Relaxed crystal structures

MgTi(BO3)2 (R-3), relaxed in r2SCAN+U:
{"group": "R-3", "cell": {"a": 4.65, "c": 14.602}, "sites": [["Mg", "3a", 0, 0, 0], ["Ti", "3b", 0, 0, 0.5], ["B", "6c", 0, 0, 0.2462], ["O", "18f", 0.2872, -0.0168, 0.2466]]}

MgTiTeO6 (P312), relaxed in r2SCAN+U:
{"group": "P312", "cell": {"a": 4.96, "c": 4.352}, "sites": [["Te", "1a", 0, 0, 0], ["Ti", "1d", "1/3", "2/3", 0.5], ["Mg", "1f", "2/3", "1/3", 0.5], ["O", "6l", 0.3159, -0.0132, 0.2498]]}

MgTiTeO6 (P312), relaxed in r2SCAN+U:
{"group": "P312", "cell": {"a": 5.076, "c": 4.521}, "sites": [["Mg", "1a", 0, 0, 0], ["Ti", "1d", "1/3", "2/3", 0.5], ["Te", "1f", "2/3", "1/3", 0.5], ["O", "6l", 0.3577, 0.0061, 0.2688]]}

MgTiWO6 (P42nm), relaxed in r2SCAN+U:
{"group": "P4_2nm", "cell": {"a": 4.648, "c": 8.97}, "sites": [["Mg", "2a", 0, 0, 0], ["Ti", "2a", 0, 0, 0.3304], ["W", "2a", 0, 0, 0.6662], ["O", "4c", 0.3125, 0.3125, 0.0017], ["O", "4c", 0.2985, 0.2985, 0.3182], ["O", "4c", 0.2933, 0.2933, 0.674]]}

MgTiIrO6 (P42nm), relaxed in r2SCAN+U:
{"group": "P4_2nm", "cell": {"a": 4.633, "c": 8.962}, "sites": [["Mg", "2a", 0, 0, 0], ["Ti", "2a", 0, 0, 0.3286], ["Ir", "2a", 0, 0, 0.6672], ["O", "4c", 0.3121, 0.3121, 0.003], ["O", "4c", 0.2998, 0.2998, 0.3211], ["O", "4c", 0.2953, 0.2953, 0.6741]]}

MgRh2TiO6 (R3), relaxed in r2SCAN+U:
{"group": "R3", "cell": {"a": 5.07, "c": 13.977}, "sites": [["Mg", "3a", 0, 0, 0.358], ["Rh", "3a", 0, 0, 0.1596], ["Rh", "3a", 0, 0, 0.6608], ["Ti", "3a", 0, 0, 0.857], ["O", "9b", 0.3206, 0.0095, 0.2525], ["O", "9b", 0.7035, 0.0055, 0.7572]]}

MgCo2TiO6 (R3), relaxed in r2SCAN+U:
{"group": "R3", "cell": {"a": 4.918, "c": 13.27}, "sites": [["Mg", "3a", 0, 0, 0.358], ["Co", "3a", 0, 0, 0.1542], ["Co", "3a", 0, 0, 0.6555], ["Ti", "3a", 0, 0, 0.8571], ["O", "9b", 0.303, -0.0136, 0.2465], ["O", "9b", 0.6931, -0.0229, 0.7503]]}

MgRh2TiO6 (R3), relaxed in r2SCAN+U:
{"group": "R3", "cell": {"a": 5.153, "c": 13.623}, "sites": [["Rh", "3a", 0, 0, 0.347], ["Rh", "3a", 0, 0, 0.661], ["Mg", "3a", 0, 0, 0.1431], ["Ti", "3a", 0, 0, 0.8599], ["O", "9b", 0.3231, 0.0185, 0.2536], ["O", "9b", 0.7084, 0.0152, 0.7546]]}

MgRh2O4 (Fd-3m), relaxed in r2SCAN+U:
{"group": "Fd-3m", "origin": 2, "cell": {"a": 8.548}, "sites": [["Mg", "8a", 0.125, 0.125, 0.125], ["Rh", "16d", 0.5, 0.5, 0.5], ["O", "32e", 0.26, 0.26, 0.26]]}

MgRh2TiO6 (Pc), relaxed in r2SCAN+U:
{"group": "Pn", "cell": {"a": 5.14, "b": 5.292, "c": 7.365, "beta": 90.1}, "sites": [["Rh", "2a", 0.75, 0.7753, 0.106], ["Rh", "2a", 0.2511, 0.2831, 0.1052], ["Mg", "2a", 0.7509, 0.2075, 0.8829], ["Ti", "2a", 0.2447, 0.7118, 0.8858], ["O", "2a", 0.5967, 0.8429, 0.8548], ["O", "2a", 0.611, 0.1354, 0.1668], ["O", "2a", 0.3896, 0.6386, 0.1481], ["O", "2a", 0.3883, 0.3584, 0.8534], ["O", "2a", 0.0614, -0.0241, 0.0094], ["O", "2a", 0.9542, 0.4892, -0.0032]]}

MgRh2TiO6 (R3), relaxed in r2SCAN+U:
{"group": "R3", "cell": {"a": 5.007, "c": 14.291}, "sites": [["Mg", "3a", 0, 0, 0.358], ["Ti", "3a", 0, 0, 0.1588], ["Rh", "3a", 0, 0, 0.6587], ["Rh", "3a", 0, 0, 0.8517], ["O", "9b", 0.3003, -0.0087, 0.2531], ["O", "9b", 0.6794, -0.0164, 0.7566]]}
